Relaxed structures from a DFT study of the asymmetric 68° grain boundary (6 1 -13)/(-6 5 -7) in D022 Al3Ti

They can include metastable forms and reference structures, such as a clean host or a free molecule. Learned potentials proposed many of the starting structures, and made any amorphous part.

A form of the boundary (213 Al and 71 Ti atoms), relaxed in r2SCAN:
284
Lattice="12.0227 0 0.0051 -3.6503 11.4551 -0.0116 5.3579 -3.2488 32.9596" pbc="T T T"
Ti -1.825 5.728 0
Al -0.141 3.423 0.117
Al 1.546 1.116 0.228
Al -0.418 10.262 0.338
Ti 1.269 7.962 0.462
Al 2.952 5.656 0.569
Al 4.637 3.345 0.673
Al 6.33 1.045 0.795
Ti 4.362 10.198 0.911
Al 6.047 7.888 1.009
Al 7.731 5.581 1.131
Al 9.419 3.28 1.254
Ti 11.105 0.97 1.369
Al -2.88 10.117 1.466
Al -1.196 7.819 1.585
Al 0.489 5.513 1.71
Ti 2.176 3.201 1.825
Al 3.864 0.894 1.923
Al 1.896 10.055 2.045
Al 3.584 7.749 2.16
Ti 5.258 5.428 2.255
Al 6.951 3.13 2.381
Al 8.641 0.839 2.497
Al 6.68 9.976 2.61
Ti 8.367 7.67 2.716
Al 10.041 5.367 2.847
Al -0.299 3.071 2.946
Al 1.402 0.746 3.064
Ti -0.564 9.9 3.183
Al 1.107 7.607 3.306
Al 2.791 5.307 3.391
Al 4.498 2.976 3.51
Ti 6.186 0.68 3.634
Al 5.886 7.545 3.807
Al 4.215 9.851 3.754
Al 7.573 5.227 3.95
Ti 9.269 2.929 4.109
Al 10.958 0.607 4.201
Al 8.989 9.771 4.278
Al -1.369 7.45 4.429
Al 2.024 2.838 4.645
Ti 0.33 5.151 4.559
Al 3.714 0.578 4.75
Al 1.751 9.727 4.885
Ti 3.415 7.397 4.998
Al 5.109 5.043 5.066
Al 6.792 2.745 5.223
Al 8.506 0.489 5.342
Ti 6.533 9.608 5.468
Al 8.2 7.287 5.584
Al 9.858 5.04 5.731
Al 11.556 2.684 5.792
Ti 1.258 0.395 5.923
Al -0.709 9.487 6.03
Al 0.923 7.282 6.113
Al 2.673 4.94 6.229
Ti 4.367 2.64 6.476
Al 5.698 7.194 6.503
Al 6.07 0.374 6.585
Al 4.065 9.564 6.582
Ti 7.381 4.829 6.719
Al 9.131 2.573 6.918
Al 10.83 0.222 7.023
Al 8.878 9.425 7.013
Al 0.162 4.88 7.235
Al 3.545 0.128 7.434
Al 1.749 2.638 7.377
Ti 10.496 7.069 7.451
Al 3.169 7.077 7.697
Ti 1.625 9.372 7.66
Al 4.91 4.89 7.916
Al 6.77 2.564 8.126
Ti 8.481 0.213 8.277
Al 6.295 9.271 8.254
Al 6.944 6.513 8.706
Al 13.018 -0.022 8.842
Ti 11.272 2.103 8.791
Al 9.139 4.544 8.778
Ti -0.884 9.293 9.12
Al 0.866 7.122 9.184
Al 8.694 8.288 9.274
Al 11.693 4.706 9.636
Ti 2.648 4.921 9.578
Al 4.477 2.894 9.838
Al 1.722 2.384 9.888
Al 3.588 0.267 9.986
Ti 6.327 0.9 10.244
Al 3.5 7.637 10.225
Al 1.67 9.668 10.228
Al 4.389 10.212 10.484
Al 5.265 5.654 10.551
Al 10.785 -0.319 10.748
Al 8.992 1.719 10.668
Al 7.185 3.648 10.675
Ti 6.355 8.323 10.807
Al 8.072 6.27 11.093
Al 10.774 7.095 11.25
Ti 9.859 4.382 11.405
Al 11.591 2.382 11.515
Al 8.94 9.265 11.527
Ti 1.461 0.434 11.668
Al 0.56 5.142 11.948
Al -0.423 9.808 11.94
Al 2.409 3.135 12.167
Ti 1.424 7.812 12.162
Al 4.207 1.128 12.313
Al 3.216 5.792 12.343
Al 6.01 -0.901 12.556
Ti 5.092 3.802 12.56
Al 4.157 8.518 12.713
Al 6.924 1.794 12.788
Ti 8.702 -0.229 13.018
Al 5.961 6.516 12.985
Al 7.772 4.493 13.224
Al 6.829 9.226 13.305
Al 9.562 2.475 13.385
Al 11.375 0.48 13.535
Ti 8.673 7.246 13.507
Al 10.469 5.25 13.811
Al 9.587 9.995 13.929
Ti 12.272 3.242 13.99
Al -0.67 7.948 14.012
Al 2.056 1.222 14.217
Ti 3.891 -0.765 14.445
Al 1.172 5.991 14.367
Al 2.978 3.981 14.578
Al 2.037 8.672 14.667
Al 4.794 1.958 14.777
Ti 3.854 6.673 14.887
Al 6.599 -0.051 15.006
Al 5.668 4.661 15.107
Al 4.742 9.393 15.227
Ti 7.481 2.646 15.34
Al 9.29 0.642 15.542
Al 6.551 7.383 15.46
Al 8.36 5.378 15.696
Ti 11.097 -1.353 15.781
Al 10.167 3.357 15.894
Al 9.254 8.093 16.016
Al 11.976 1.352 16.09
Ti 11.071 6.099 16.265
Al 13.813 -0.622 16.411
Al 0.861 4.089 16.477
Al -0.068 8.799 16.544
Ti 2.673 2.078 16.689
Al 4.49 0.084 16.938
Al 1.769 6.826 16.865
Al 3.578 4.82 17.06
Ti 2.648 9.531 17.173
Al 5.385 2.799 17.258
Al 4.454 7.535 17.413
Al 7.193 0.795 17.495
Ti 6.263 5.532 17.615
Al 9.003 -1.216 17.728
Al 8.076 3.516 17.848
Al 7.146 8.228 17.949
Ti 9.89 1.505 18.067
Al 8.95 6.22 18.177
Al 11.707 -0.495 18.287
Al 10.766 4.196 18.376
Ti 9.853 8.942 18.509
Al 12.572 2.186 18.588
Al 11.689 6.955 18.738
Al 14.414 0.229 18.943
Al 4.158 -1.818 19.025
Ti 1.473 4.936 18.965
Al 3.275 2.927 19.143
Ti 5.071 0.931 19.447
Al 2.369 7.697 19.42
Al 6.915 -1.048 19.649
Al 4.182 5.702 19.569
Al 5.973 3.684 19.73
Ti 5.042 8.406 19.937
Al 7.784 1.661 19.97
Al 9.588 -0.341 20.241
Al 6.82 6.384 20.166
Ti 8.652 4.376 20.394
Al 7.734 9.078 20.399
Al 10.528 2.386 20.612
Al 9.537 7.049 20.642
Ti 12.32 0.365 20.792
Al 11.335 5.042 20.788
Al 14.167 -1.631 21.014
Al 13.185 3.035 21.007
Ti 12.283 7.743 21.286
Al 4.805 -1.088 21.428
Al 2.153 5.795 21.439
Ti 3.885 3.796 21.55
Al 2.971 1.083 21.704
Al 5.673 1.907 21.861
Ti 7.389 -0.146 22.148
Al 2.959 8.496 22.207
Al 6.559 4.53 22.28
Al 4.753 6.459 22.287
Al 8.479 2.523 22.403
Al 9.355 -2.035 22.471
Al 12.074 -1.491 22.726
Al 10.244 0.541 22.729
Ti 7.418 7.277 22.711
Al 10.157 7.911 22.969
Al 9.267 5.283 23.116
Al 12.022 5.793 23.066
Al 2.051 3.472 23.319
Ti 11.096 3.256 23.376
Al 5.051 -0.111 23.681
Ti 14.628 -1.116 23.834
Al 12.878 1.055 23.771
Al 0.727 8.199 24.112
Al 6.8 1.664 24.249
Al 4.605 3.634 24.177
Ti 2.472 6.074 24.164
Al 7.449 -1.094 24.7
Ti 5.263 7.964 24.678
Al 6.974 5.613 24.828
Al 8.834 3.287 25.038
Ti 12.119 -1.194 25.294
Al 10.575 1.1 25.258
Ti 3.249 1.109 25.503
Al 10.199 8.05 25.521
Al 11.996 5.539 25.577
Al 13.582 3.298 25.72
Al 4.866 -1.247 25.942
Al 2.915 7.955 25.932
Al 4.613 5.604 26.037
Ti 6.363 3.348 26.235
Al 9.68 -1.386 26.372
Al 7.674 7.803 26.37
Al 8.046 0.983 26.452
Ti 9.377 5.538 26.478
Al 11.071 3.237 26.726
Al 12.822 0.895 26.842
Al 14.453 -1.31 26.924
Ti 12.487 7.783 27.032
Al 3.886 3.137 27.224
Al 2.188 5.493 27.163
Al 5.545 0.89 27.371
Ti 7.211 -1.431 27.487
Al 5.238 7.688 27.612
Al 6.953 5.432 27.732
Al 8.636 3.135 27.889
Ti 10.329 0.781 27.957
Al 11.993 -1.55 28.069
Al 10.03 7.6 28.205
Al 11.72 5.339 28.31
Ti 13.415 3.026 28.395
Al 15.113 0.727 28.526
Al 4.755 -1.593 28.677
Ti 4.475 5.248 28.845
Al 2.786 7.57 28.753
Al 6.171 2.951 29.004
Al 7.858 0.632 29.148
Al 9.529 -1.674 29.2
Ti 7.559 7.497 29.32
Al 9.247 5.202 29.444
Al 12.637 0.57 29.648
Al 10.953 2.871 29.563
Ti 14.308 -1.723 29.771
Al 12.342 7.432 29.891
Al 14.044 5.106 30.009
Al 3.703 2.811 30.108
Ti 5.377 0.507 30.239
Al 7.064 -1.799 30.345
Al 5.104 7.338 30.457
Al 6.793 5.048 30.574
Ti 8.486 2.75 30.7
Al 10.16 0.428 30.794
Al 11.848 -1.878 30.909
Al 9.88 7.284 31.032
Ti 11.569 4.977 31.13
Al 13.256 2.664 31.245
Al 14.94 0.359 31.369
Al 16.624 -1.94 31.489
Ti 2.639 7.207 31.586
Al 4.325 4.898 31.7
Al 6.013 2.597 31.823
Al 7.697 0.289 31.945
Ti 9.382 -2.021 32.043
Al 7.414 7.133 32.16
Al 9.108 4.833 32.282
Al 10.792 2.521 32.385
Ti 12.475 0.216 32.493
Al 14.162 -2.085 32.616
Al 12.198 7.062 32.726
Al 13.885 4.755 32.838

A form of the boundary (213 Al and 71 Ti atoms), relaxed in r2SCAN:
284
Lattice="12.0227 0 0.0046 -3.6503 11.4551 -0.006 5.3375 -3.2705 32.9591" pbc="T T T"
Ti 4.186 5.728 0
Al 5.87 3.423 0.117
Al 7.557 1.115 0.228
Al 5.594 10.262 0.338
Ti 7.28 7.962 0.462
Al 8.963 5.656 0.569
Al 10.648 3.344 0.673
Al 0.318 1.045 0.795
Ti -1.649 10.199 0.912
Al 0.036 7.888 1.009
Al 1.72 5.58 1.131
Al 3.408 3.28 1.254
Ti 5.094 0.97 1.369
Al 3.131 10.118 1.466
Al 4.815 7.819 1.585
Al 6.5 5.513 1.71
Ti 8.187 3.2 1.825
Al 9.875 0.893 1.923
Al 7.907 10.055 2.045
Al 9.596 7.749 2.16
Ti -0.753 5.428 2.254
Al 0.94 3.13 2.38
Al 2.629 0.839 2.498
Al 0.669 9.977 2.61
Ti 2.356 7.67 2.715
Al 4.03 5.367 2.847
Al 5.712 3.071 2.947
Al 7.413 0.746 3.064
Ti 5.448 9.9 3.184
Al 7.118 7.607 3.306
Al 8.802 5.307 3.39
Al 10.508 2.975 3.51
Ti 12.197 0.68 3.634
Al -0.125 7.545 3.806
Al -1.796 9.851 3.755
Al 1.563 5.227 3.95
Ti 3.258 2.929 4.11
Al 4.947 0.608 4.202
Al 2.978 9.771 4.278
Al 4.643 7.45 4.429
Al 8.035 2.838 4.645
Ti 6.34 5.151 4.559
Al 9.726 0.577 4.75
Al 7.763 9.727 4.886
Ti 9.427 7.396 4.997
Al -0.903 5.042 5.064
Al 0.78 2.745 5.222
Al 2.495 0.489 5.342
Ti 0.522 9.608 5.467
Al 2.188 7.287 5.583
Al 3.847 5.038 5.733
Al 5.545 2.685 5.794
Ti 7.27 0.395 5.924
Al 5.303 9.488 6.032
Al 6.934 7.281 6.111
Al 8.684 4.939 6.226
Ti 10.38 2.639 6.472
Al -0.313 7.193 6.501
Al 12.082 0.373 6.586
Al -1.946 9.563 6.582
Ti 1.367 4.829 6.718
Al 3.119 2.572 6.918
Al 4.818 0.224 7.023
Al 2.865 9.424 7.015
Al 6.18 4.879 7.236
Al 9.56 0.13 7.438
Al 7.764 2.637 7.38
Ti 4.486 7.068 7.449
Al 9.178 7.074 7.696
Ti 7.638 9.37 7.661
Al 10.917 4.887 7.914
Al 0.756 2.563 8.126
Ti 2.469 0.212 8.278
Al 0.283 9.27 8.253
Al 0.922 6.51 8.708
Al 7.001 -0.023 8.844
Ti 5.259 2.107 8.792
Al 3.114 4.546 8.779
Ti 5.12 9.291 9.12
Al 6.875 7.123 9.181
Al 2.678 8.278 9.273
Al 5.664 4.719 9.633
Ti 8.649 4.911 9.568
Al 10.481 2.888 9.833
Al 7.729 2.379 9.892
Al 9.589 0.263 9.991
Ti 12.329 0.895 10.24
Al 9.5 7.632 10.225
Al 7.671 9.663 10.23
Al -1.632 10.207 10.482
Al 11.266 5.649 10.551
Al 2.973 1.714 10.671
Al 1.165 3.643 10.677
Al 4.766 -0.323 10.752
Ti 0.334 8.319 10.806
Al 2.05 6.267 11.096
Al 4.754 7.09 11.258
Ti 3.838 4.379 11.405
Al 5.573 2.382 11.517
Al 2.918 9.261 11.526
Ti 7.463 0.429 11.671
Al 6.562 5.136 11.948
Al 5.579 9.804 11.942
Al 8.412 3.13 12.17
Ti 7.426 7.808 12.164
Al 10.209 1.124 12.315
Al 9.218 5.786 12.342
Al 12.012 -0.905 12.556
Ti 11.094 3.797 12.561
Al 10.158 8.514 12.713
Al 12.925 1.789 12.788
Ti 2.681 -0.233 13.016
Al -0.061 6.512 12.985
Al 1.75 4.489 13.226
Al 0.807 9.222 13.304
Al 3.541 2.472 13.386
Al 5.354 0.477 13.536
Ti 2.652 7.242 13.508
Al 4.448 5.247 13.812
Al 3.565 9.991 13.93
Ti 6.25 3.238 13.991
Al 5.332 7.945 14.015
Al 8.057 1.218 14.218
Ti 9.893 -0.768 14.446
Al 7.173 5.987 14.367
Al 8.979 3.978 14.58
Al 8.038 8.669 14.668
Al 10.796 1.954 14.778
Ti 9.856 6.669 14.888
Al 12.6 -0.054 15.007
Al 11.669 4.658 15.107
Al 10.743 9.389 15.227
Ti 1.459 2.642 15.34
Al 3.268 0.639 15.542
Al 0.529 7.38 15.46
Al 2.338 5.375 15.697
Ti 5.074 -1.357 15.781
Al 4.144 3.354 15.895
Al 3.232 8.09 16.017
Al 5.953 1.348 16.091
Ti 5.049 6.096 16.266
Al 7.79 -0.626 16.411
Al 6.861 4.086 16.478
Al 5.933 8.797 16.545
Ti 8.674 2.075 16.69
Al 10.491 0.081 16.939
Al 7.769 6.823 16.865
Al 9.578 4.818 17.061
Ti 8.649 9.528 17.174
Al 11.385 2.797 17.259
Al 10.454 7.532 17.414
Al 13.194 0.792 17.495
Ti 12.264 5.529 17.615
Al 2.98 -1.218 17.729
Al 2.053 3.514 17.848
Al 1.123 8.226 17.949
Ti 3.867 1.502 18.068
Al 2.927 6.217 18.177
Al 5.684 -0.497 18.288
Al 4.743 4.194 18.376
Ti 3.83 8.94 18.51
Al 6.549 2.184 18.589
Al 5.666 6.954 18.737
Al 8.391 0.226 18.941
Al 10.158 -1.82 19.026
Ti 7.472 4.933 18.965
Al 9.275 2.925 19.144
Ti 11.071 0.929 19.447
Al 8.369 7.694 19.42
Al 10.181 5.7 19.57
Al 12.915 -1.051 19.651
Al 11.972 3.682 19.73
Ti 11.042 8.405 19.939
Al 13.784 1.659 19.971
Al 3.565 -0.342 20.243
Al 0.797 6.382 20.168
Ti 2.628 4.374 20.395
Al 1.711 9.076 20.4
Al 4.505 2.385 20.614
Al 3.513 7.048 20.641
Ti 6.297 0.364 20.792
Al 5.311 5.041 20.786
Al 8.144 -1.632 21.014
Al 7.161 3.036 21.007
Ti 6.259 7.742 21.285
Al 10.805 -1.089 21.429
Al 8.15 5.79 21.439
Ti 9.884 3.793 21.55
Al 8.969 1.081 21.698
Al 11.673 1.904 21.86
Ti 13.388 -0.148 22.15
Al 8.957 8.494 22.204
Al 12.557 4.529 22.279
Al 10.749 6.457 22.285
Al 2.456 2.523 22.405
Al 15.354 -2.035 22.474
Al 6.052 -1.492 22.726
Al 4.222 0.539 22.73
Ti 1.393 7.276 22.715
Al 4.134 7.909 22.965
Al 3.242 5.283 23.123
Al 5.994 5.793 23.064
Al 8.059 3.453 23.322
Ti 5.074 3.26 23.387
Al 11.045 -0.107 23.683
Ti 8.602 -1.12 23.836
Al 6.848 1.049 23.775
Al 6.722 8.194 24.112
Al 12.801 1.662 24.248
Al 10.608 3.625 24.176
Ti 8.464 6.065 24.164
Al 13.439 -1.098 24.703
Ti 11.253 7.96 24.678
Al 12.966 5.609 24.83
Al 2.805 3.285 25.041
Ti 6.085 -1.199 25.295
Al 4.544 1.097 25.26
Ti 9.236 1.104 25.507
Al 4.163 8.042 25.517
Al 5.958 5.534 25.576
Al 7.543 3.292 25.719
Al 10.858 -1.252 25.941
Al 8.905 7.948 25.933
Al 10.604 5.599 26.037
Ti 12.356 3.342 26.237
Al 15.668 -1.392 26.374
Al 1.64 7.799 26.37
Al 14.036 0.978 26.454
Ti 3.343 5.532 26.483
Al 5.038 3.232 26.73
Al 6.788 0.89 26.845
Al 8.419 -1.316 26.924
Ti 6.453 7.777 27.031
Al 9.875 3.133 27.223
Al 8.177 5.486 27.162
Al 11.535 0.884 27.373
Ti 13.201 -1.437 27.488
Al 11.228 7.683 27.613
Al 12.942 5.427 27.734
Al 14.625 3.129 27.892
Ti 4.296 0.775 27.958
Al 5.96 -1.555 28.069
Al 3.997 7.595 28.206
Al 5.688 5.333 28.311
Ti 7.382 3.02 28.397
Al 9.08 0.721 28.526
Al 10.744 -1.599 28.677
Ti 10.465 5.243 28.846
Al 8.775 7.564 28.753
Al 12.16 2.945 29.006
Al 13.848 0.626 29.15
Al 15.519 -1.679 29.201
Ti 1.526 7.492 29.322
Al 3.214 5.196 29.446
Al 4.92 2.864 29.565
Al 6.604 0.564 29.65
Ti 8.275 -1.729 29.772
Al 6.309 7.426 29.891
Al 8.011 5.1 30.009
Al 9.693 2.805 30.109
Ti 11.367 0.501 30.24
Al 13.054 -1.805 30.346
Al 11.093 7.332 30.458
Al 12.783 5.042 30.575
Ti 14.476 2.744 30.702
Al 4.127 0.422 30.796
Al 5.815 -1.884 30.911
Al 3.847 7.278 31.033
Ti 5.536 4.971 31.131
Al 7.223 2.659 31.246
Al 8.907 0.353 31.371
Al 10.591 -1.946 31.49
Ti 8.629 7.201 31.587
Al 10.315 4.892 31.702
Al 12.003 2.591 31.824
Al 13.686 0.283 31.947
Ti 15.372 -2.027 32.044
Al 13.404 7.127 32.161
Al 3.075 4.827 32.283
Al 4.759 2.516 32.387
Ti 6.442 0.21 32.494
Al 8.129 -2.091 32.617
Al 6.165 7.056 32.728
Al 7.853 4.749 32.839

A form of the boundary (216 Al and 72 Ti atoms), relaxed in r2SCAN:
288
Lattice="12.0227 0 0.0076 -3.6503 11.4551 0.0035 -3.6021 -1.0636 33.4075" pbc="T T T"
Al 0 0 0
Al -1.965 9.147 0.111
Ti -0.279 6.845 0.231
Al 1.409 4.54 0.347
Al 3.094 2.232 0.455
Al 1.131 11.381 0.568
Ti 2.817 9.08 0.689
Al 4.498 6.771 0.793
Al 6.182 4.462 0.896
Al 7.877 2.161 1.021
Ti 5.907 11.313 1.138
Al 7.592 9.003 1.234
Al 9.277 6.699 1.357
Al -1.056 4.397 1.483
Ti 0.632 2.087 1.598
Al -1.333 11.233 1.694
Al 0.352 8.936 1.815
Al 2.037 6.63 1.939
Ti 3.724 4.317 2.051
Al 5.412 2.011 2.151
Al 3.442 11.173 2.272
Al 5.13 8.866 2.385
Ti 6.804 6.543 2.478
Al 8.498 4.246 2.607
Al 10.188 1.955 2.724
Al -3.796 11.092 2.836
Ti -2.109 8.786 2.944
Al -0.435 6.483 3.076
Al 1.249 4.189 3.174
Al 2.95 1.863 3.291
Ti 0.983 11.018 3.413
Al 2.653 8.725 3.534
Al 4.338 6.424 3.618
Al 6.045 4.092 3.736
Ti 7.733 1.797 3.862
Al 7.433 8.662 4.032
Al 5.761 10.967 3.981
Al 9.121 6.343 4.176
Ti -1.206 4.045 4.337
Al 0.483 1.724 4.429
Al -1.486 10.887 4.505
Al 0.179 8.567 4.658
Ti 1.877 6.268 4.787
Al 3.572 3.955 4.872
Al 5.262 1.695 4.978
Al 3.299 10.844 5.114
Ti 4.963 8.513 5.226
Al 6.656 6.158 5.29
Al 8.339 3.861 5.448
Al 10.054 1.605 5.569
Ti -3.942 10.724 5.695
Al -2.276 8.403 5.809
Al 1.082 3.802 6.021
Al -0.616 6.155 5.96
Ti 2.806 1.511 6.152
Al 2.471 8.397 6.339
Al 0.84 10.605 6.26
Al 4.221 6.056 6.454
Ti 5.917 3.757 6.699
Al 7.246 8.31 6.728
Al 7.619 1.489 6.814
Al 5.613 10.681 6.81
Ti 8.926 5.945 6.945
Al -1.345 3.689 7.145
Al 0.354 1.341 7.25
Al -1.599 10.54 7.242
Al 1.717 5.996 7.464
Al 3.302 3.755 7.608
Al 5.098 1.248 7.667
Ti 0.022 8.185 7.676
Al 4.714 8.19 7.924
Ti 3.174 10.486 7.889
Al 6.453 6.003 8.14
Al 8.315 3.681 8.353
Ti 10.03 1.329 8.508
Al -4.181 10.386 8.48
Al 8.481 7.626 8.935
Ti 0.797 3.225 9.019
Al -1.354 5.663 9.008
Al 2.534 1.092 9.073
Ti 0.655 10.408 9.347
Al 2.409 8.239 9.406
Al -1.788 9.397 9.501
Ti 4.182 6.026 9.792
Al 1.194 5.84 9.86
Al 3.266 3.492 10.12
Al 6.016 4.004 10.057
Al 5.123 1.379 10.22
Ti 7.865 2.011 10.467
Al 5.034 8.748 10.453
Al 3.205 10.779 10.458
Al 9.574 -0.134 10.708
Al 6.801 6.765 10.777
Al -1.49 2.834 10.9
Al 8.723 4.76 10.904
Al 0.301 0.794 10.98
Ti -4.131 9.436 11.033
Al -2.415 7.385 11.324
Al 0.289 8.207 11.486
Ti -0.627 5.496 11.634
Al 1.11 3.5 11.744
Al -1.547 10.377 11.755
Ti 2.999 1.546 11.9
Al 2.097 6.251 12.176
Al 1.114 10.92 12.171
Al 3.947 4.247 12.397
Ti 2.96 8.924 12.392
Al 5.744 2.241 12.543
Al 4.753 6.903 12.568
Al 7.547 0.212 12.784
Ti 6.629 4.914 12.788
Al 5.692 9.63 12.94
Al 8.461 2.906 13.015
Ti -1.784 0.884 13.243
Al 7.496 7.629 13.212
Al -2.715 5.606 13.453
Al -3.659 10.339 13.532
Al -0.923 3.589 13.613
Ti -1.814 8.359 13.737
Al 0.889 1.594 13.763
Al -0.017 6.364 14.039
Al 2.75 -0.346 14.158
Ti 1.786 4.356 14.218
Al 0.866 9.063 14.243
Al 3.592 2.336 14.446
Al 2.708 7.105 14.594
Ti 5.428 0.349 14.673
Al 4.514 5.096 14.807
Al 3.573 9.786 14.896
Al 6.33 3.073 15.006
Ti 5.39 7.787 15.114
Al 8.135 1.064 15.234
Al 7.204 5.775 15.334
Al 6.277 10.508 15.454
Ti -3.006 3.761 15.568
Al -3.937 8.497 15.687
Al -1.197 1.757 15.769
Al -2.128 6.493 15.924
Ti 0.608 -0.239 16.008
Al -0.322 4.472 16.123
Al -1.234 9.208 16.245
Al 1.488 2.467 16.318
Ti 0.583 7.214 16.493
Al 3.325 0.493 16.639
Al 2.396 5.204 16.705
Al 1.467 9.915 16.772
Ti 4.208 3.194 16.918
Al 3.303 7.942 17.092
Al 6.025 1.2 17.166
Al 5.113 5.937 17.288
Ti 4.183 10.647 17.402
Al 6.919 3.916 17.486
Al 5.989 8.651 17.641
Al 8.728 1.911 17.723
Ti 7.798 6.648 17.843
Al -1.486 -0.099 17.956
Al -2.412 4.633 18.076
Al -3.343 9.345 18.176
Ti -0.598 2.621 18.296
Al -1.539 7.336 18.404
Al 1.218 0.622 18.515
Al 0.277 5.312 18.604
Ti -0.636 10.059 18.737
Al 2.083 3.303 18.816
Al 1.199 8.073 18.964
Al 3.925 1.345 19.168
Ti 3.006 6.052 19.192
Al 2.041 10.755 19.253
Al 4.808 4.044 19.371
Al 3.903 8.814 19.647
Ti 6.605 2.049 19.674
Al 5.715 6.819 19.797
Al 8.45 0.069 19.879
Al 7.507 4.802 19.957
Al -2.705 2.78 20.199
Ti 6.576 9.524 20.167
Al -3.669 7.502 20.395
Al -0.901 0.778 20.47
Ti -1.838 5.494 20.623
Al -2.755 10.196 20.626
Al 0.039 3.505 20.842
Al -0.953 8.168 20.867
Ti 1.831 1.484 21.018
Al 0.844 6.161 21.013
Al 3.677 -0.512 21.24
Al 2.694 4.157 21.235
Ti 1.792 8.863 21.51
Al 6.338 0.031 21.655
Al 3.682 6.908 21.666
Ti 5.418 4.912 21.777
Al 4.503 2.202 21.924
Al 7.206 3.023 22.086
Ti 8.922 0.973 22.378
Al 4.49 9.614 22.431
Al -3.931 5.648 22.506
Al 6.281 7.575 22.51
Al -2.009 3.643 22.633
Al -4.783 10.542 22.702
Ti -3.074 8.397 22.943
Al 1.587 -0.371 22.952
Al -0.242 1.66 22.957
Al -0.332 9.029 23.191
Al 1.525 6.916 23.291
Al -1.224 6.404 23.353
Ti 0.61 4.382 23.618
Al 3.597 4.568 23.55
Al 6.579 1.012 23.909
Al 2.382 2.169 24.005
Ti 4.136 0.001 24.063
Al 2.257 9.316 24.337
Al 6.145 4.745 24.403
Ti 3.994 7.183 24.391
Al -3.689 2.783 24.475
Al 8.973 0.022 24.931
Ti -5.238 9.079 24.903
Al -3.523 6.727 25.058
Al -1.662 4.405 25.27
Ti 1.617 -0.077 25.521
Al 0.077 2.218 25.486
Ti 4.769 2.223 25.734
Al -0.306 9.16 25.743
Al 1.489 6.653 25.802
Al 3.074 4.413 25.946
Al 6.391 -0.132 26.168
Al 4.438 9.067 26.16
Al 6.136 6.719 26.265
Ti -4.135 4.463 26.465
Al -0.822 -0.272 26.6
Al -2.828 8.919 26.597
Al -2.455 2.098 26.682
Ti -1.126 6.652 26.712
Al 0.571 4.353 26.957
Al 2.321 2.011 27.071
Al 3.951 -0.196 27.15
Ti 1.985 8.897 27.258
Al 3.709 6.606 27.389
Al 5.407 4.253 27.451
Al 7.068 2.006 27.601
Ti 8.734 -0.316 27.716
Al -5.262 8.803 27.841
Al -3.548 6.547 27.962
Al -1.865 4.25 28.12
Ti -0.171 1.895 28.184
Al 1.492 -0.436 28.296
Al -0.471 8.713 28.432
Al 1.219 6.453 28.538
Ti 2.915 4.14 28.623
Al 4.613 1.841 28.752
Al 6.278 -0.479 28.905
Al 4.308 8.684 28.981
Ti 5.997 6.363 29.073
Al -4.329 4.065 29.234
Al -0.97 -0.559 29.429
Al -2.641 1.746 29.379
Ti -2.941 8.611 29.548
Al -1.253 6.316 29.674
Al 0.453 3.985 29.793
Al 2.138 1.683 29.877
Ti 3.808 -0.61 29.997
Al 1.841 8.546 30.119
Al 3.542 6.219 30.236
Al 5.226 3.925 30.334
Ti 6.9 1.622 30.467
Al 8.587 -0.684 30.574
Al -5.397 8.453 30.686
Al -3.707 6.162 30.804
Ti -2.012 3.865 30.932
Al -0.338 1.542 31.025
Al 1.349 -0.765 31.138
Al -0.62 8.397 31.26
Ti 1.067 6.091 31.359
Al 2.754 3.779 31.471
Al 4.44 1.473 31.596
Al 6.124 -0.824 31.716
Ti 4.159 8.322 31.812
Al 5.847 6.012 31.928
Al -4.485 3.71 32.053
Al -2.8 1.405 32.176
Ti -1.115 -0.904 32.272
Al -3.085 8.247 32.389
Al -1.39 5.946 32.515
Al 0.293 3.637 32.617
Ti 1.975 1.329 32.721
Al 3.66 -0.973 32.843
Al 1.697 8.176 32.956
Al 3.383 5.869 33.063
Ti 5.07 3.563 33.179
Al 6.757 1.262 33.299
